Relaxed surfaces of BNi10Pd6 (Im-3m)

Miller indices refer to the conventional cell with roughly a = 7.4 Å. A slab's termination, or an adsorbate's site, needn't be the most stable one. Unless it was free, the lattice is the bulk crystal's, which may come from another functional.

A (111) slab (5 B, 50 Ni and 30 Pd atoms, net moment 42.2 μB), relaxed in r2SCAN with the first 34 atoms held:
85
Lattice="10.4866 0 0 -5.2433 9.189 0 0 0 23.9454" pbc="T T F"
Pd 1.322 2.264 10.337
Pd 9.164 2.264 10.337
Ni 5.243 4.616 10.345
Ni -1.316 6.911 10.337
Ni 1.316 6.911 10.337
Ni 3.928 2.225 10.374
Ni 6.559 2.225 10.374
Ni 0 4.519 10.366
Ni 2.622 4.568 10.356
Ni 7.865 4.568 10.356
Pd -3.921 6.872 10.374
Pd 3.921 6.872 10.374
Pd -2.645 9.162 10.356
Ni 0 9.162 10.356
Pd 2.645 9.162 10.356
Ni 5.243 9.162 10.356
B 0 6.09 11.427
Pd 3.921 0.728 12.518
Pd 6.566 0.728 12.518
Ni 1.316 0.767 12.48
Ni 9.171 0.767 12.48
Ni 0 3.019 12.499
Pd 2.645 3.019 12.499
Ni 5.243 3.019 12.499
Pd 7.842 3.019 12.499
Ni -1.316 5.27 12.518
Ni 1.316 5.27 12.518
Pd 3.921 5.309 12.48
Pd 6.566 5.309 12.48
Ni -2.622 7.613 12.499
Ni 2.622 7.613 12.499
Ni 5.243 7.565 12.51
Ni 0 7.661 12.488
B 5.243 9.136 13.571
B 5.243 9.18 7.235
Pd -1.336 3.791 8.17
Pd 1.336 3.791 8.17
Pd -2.64 6.103 8.17
Pd 2.64 6.103 8.17
Pd -1.325 8.428 8.161
Pd 1.325 8.428 8.161
Ni 5.243 1.368 8.327
Ni 0 1.504 8.257
Ni 2.647 1.518 8.262
Ni 7.839 1.518 8.262
Ni 3.844 3.887 8.321
Ni 6.642 3.887 8.321
Ni 5.243 6.081 8.277
Ni -3.951 8.398 8.276
Ni 3.951 8.398 8.276
Ni 0 6.099 8.378
B 5.243 3.024 9.235
Ni 5.243 1.48 14.611
Pd -1.317 3.758 14.644
Pd 1.317 3.758 14.644
Ni 3.94 3.789 14.599
Ni 6.547 3.789 14.599
Pd -2.624 6.074 14.632
Ni 0 6.069 14.636
Pd 2.624 6.074 14.632
Pd -1.322 8.368 14.633
Pd 1.322 8.368 14.633
Ni 0 1.505 14.675
Ni 2.581 1.457 14.691
Ni 7.905 1.457 14.691
Ni 5.243 6.112 14.683
Ni -3.917 8.35 14.686
Ni 3.917 8.35 14.686
B 5.243 3.026 15.781
Ni 5.243 9.137 16.649
Ni 3.837 2.156 16.671
Ni 6.649 2.156 16.671
Ni 2.637 4.535 16.708
Ni 7.849 4.535 16.708
Ni 0 4.653 16.685
Ni 5.243 4.69 16.66
Ni -1.221 6.784 16.686
Ni 1.221 6.784 16.686
Ni 0 9.149 16.709
Pd 1.332 2.278 16.852
Pd 9.155 2.278 16.852
Pd 3.9 6.807 16.854
Pd 6.586 6.807 16.854
Pd -2.585 9.123 16.855
Pd 2.585 9.123 16.855

A (211) slab (4 B, 40 Ni and 24 Pd atoms, net moment 34 μB), relaxed in r2SCAN with the first 26 atoms held:
68
Lattice="6.4312 0 0 -0.0763 10.5795 0 0 0 25.7158" pbc="T T F"
Pd 1.097 1.226 10.942
Ni 1.048 6.569 10.938
Ni 1.098 3.841 10.98
Pd 1.059 9.184 10.968
Pd 3.253 2.553 11.707
B 0 5.197 11.721
Ni 3.216 5.197 11.721
Pd 3.178 7.842 11.734
Ni 3.177 10.487 11.721
Pd 5.372 1.211 12.473
Ni 5.383 3.825 12.504
Ni 5.334 6.554 12.462
Pd 5.334 9.168 12.5
Ni 1.097 2.537 13.239
Ni 1.059 7.827 13.239
Ni 1.021 10.509 13.212
Ni 1.098 5.145 13.266
Ni 3.243 1.249 13.974
Pd 3.253 3.863 14.005
Pd 3.216 6.485 13.978
Ni 3.216 9.1 14.016
Pd 5.372 7.811 14.744
Pd 5.372 2.521 14.77
Ni 5.372 5.166 14.757
B 2.118 10.456 14.757
Ni 5.334 10.456 14.757
Ni 2.188 10.257 7
Ni 3.376 1.829 7.402
Ni 3.133 5.245 7.408
Ni 3.455 8.303 7.457
Pd 5.373 3.762 7.902
Pd 5.386 6.587 7.932
B 3.832 10.443 7.951
Ni 5.472 1.118 8.203
Ni 5.445 9.266 8.212
Pd 1.161 2.449 8.477
Pd 1.154 7.954 8.471
Ni 1.047 5.178 8.77
Ni 0.981 10.499 8.831
Pd 3.202 3.813 9.397
Pd 3.182 6.541 9.447
Ni 3.244 9.26 9.548
Ni 3.297 1.109 9.555
Ni 5.345 5.178 10.136
Ni 5.417 2.579 10.209
Ni 5.376 7.813 10.216
Ni 5.255 10.473 10.307
Ni 1.053 1.228 15.501
Pd 1.096 3.836 15.521
Pd 1.074 6.479 15.518
Ni 1.024 9.094 15.515
Ni 3.213 2.473 16.247
Ni 3.309 5.177 16.2
Ni 3.191 7.856 16.243
Ni 3.221 10.459 16.3
Ni 5.369 3.849 17.01
Ni 5.359 6.487 16.996
Pd 5.399 1.173 17.079
Pd 5.352 9.138 17.078
Ni 1.104 10.457 17.625
Ni 0.976 5.167 17.752
Pd 0.997 2.609 17.872
Pd 0.974 7.722 17.867
B 4.497 5.173 18.02
Ni 3.107 3.878 18.204
Ni 3.1 6.466 18.202
Pd 3.157 1.259 18.477
Pd 3.11 9.095 18.476

A (100) slab (3 B, 30 Ni and 18 Pd atoms, net moment 25.1 μB), relaxed in r2SCAN with the first 17 atoms held:
51
Lattice="7.4481 0 0 -0.0658 7.4479 0 0 0 23.6481" pbc="T T F"
Pd 1.829 0.049 10.873
Pd 5.553 0.016 10.906
Ni 3.701 1.862 10.864
Pd 7.415 1.895 10.906
Ni 5.554 3.73 10.864
Ni 1.763 3.783 10.915
B 3.658 3.757 10.89
Pd 7.35 5.618 10.873
Ni 3.615 5.652 10.915
Ni 7.425 0.023 12.719
Pd 3.691 0.065 12.752
Ni 1.796 1.911 12.752
Ni 5.52 1.911 12.752
Ni 3.615 3.799 12.784
Pd 7.35 3.757 12.752
Ni 1.763 5.635 12.752
Ni 5.487 5.635 12.752
B 7.447 0.001 6.871
Pd 3.689 1.805 7.123
Pd 5.61 3.743 7.123
Pd 1.757 3.728 7.163
Pd 3.67 5.658 7.163
Ni 1.813 0.02 7.369
Ni 5.621 0.03 7.401
Ni 7.402 1.826 7.401
Ni 7.379 5.635 7.369
Ni 3.682 3.733 8.949
Pd 3.708 0.025 9.047
Ni 1.875 1.935 9.031
Ni 5.517 1.914 9.032
Pd 7.39 3.739 9.047
Ni 1.843 5.556 9.026
Ni 5.464 5.556 9.031
Ni 7.431 0.017 9.057
Ni 1.848 0.034 14.538
Ni 7.364 5.6 14.538
Ni 5.487 0.067 14.593
B 7.393 0.054 14.633
Pd 3.631 1.904 14.639
Ni 7.363 1.96 14.593
Pd 5.511 3.8 14.639
Pd 1.747 3.787 14.7
Pd 3.611 5.668 14.7
Ni 1.668 1.798 16.282
Ni 5.568 1.863 16.31
Ni 1.597 5.8 16.292
Ni 5.599 5.764 16.282
Ni 3.736 3.679 16.374
Ni 7.341 0.106 16.481
Pd 3.654 0.093 16.602
Pd 7.322 3.793 16.602
